Relaxed structures from a DFT study of a free-standing (100) film of 7 cation layers cut from body-centred tetragonal (P42/mnm) AlN; indexed on a 5.3 × 5.3 × 3.1 Å cell, bare

They can include metastable forms, forms that only their symmetry keeps from distorting, and reference structures, such as a clean host or a free molecule. Many lattices were held, and may come from another functional. Learned potentials proposed many of the starting structures, and made any amorphous part.

A film (14 Al and 14 N atoms), relaxed in r2SCAN+rVV10:
28
Lattice="3.0968 0 0 0 5.2741 0 0 0 30.2" pbc="T T F"
N 1.536 4.344 6.998
Al 1.535 0.815 7.169
N 3.084 1.695 7.553
Al 3.084 3.605 7.571
Al 3.084 1.753 9.507
N 3.084 3.606 9.546
N 1.535 0.976 10.166
Al 1.536 4.342 10.226
Al 1.536 0.944 12.088
N 1.536 4.325 12.144
N 3.084 1.684 12.8
Al 3.084 3.59 12.858
Al 3.084 1.714 14.712
N 3.084 3.618 14.768
N 1.536 0.981 15.432
Al 1.536 4.351 15.489
Al 1.536 0.954 17.342
N 1.536 4.321 17.401
N 3.084 1.688 18.056
Al 3.084 3.581 18.112
Al 3.084 1.705 19.974
N 3.084 3.613 20.034
N 1.536 0.969 20.655
Al 1.535 4.391 20.693
Al 1.535 0.968 22.629
N 1.535 4.333 22.647
Al 3.084 3.452 23.031
N 3.084 1.707 23.202
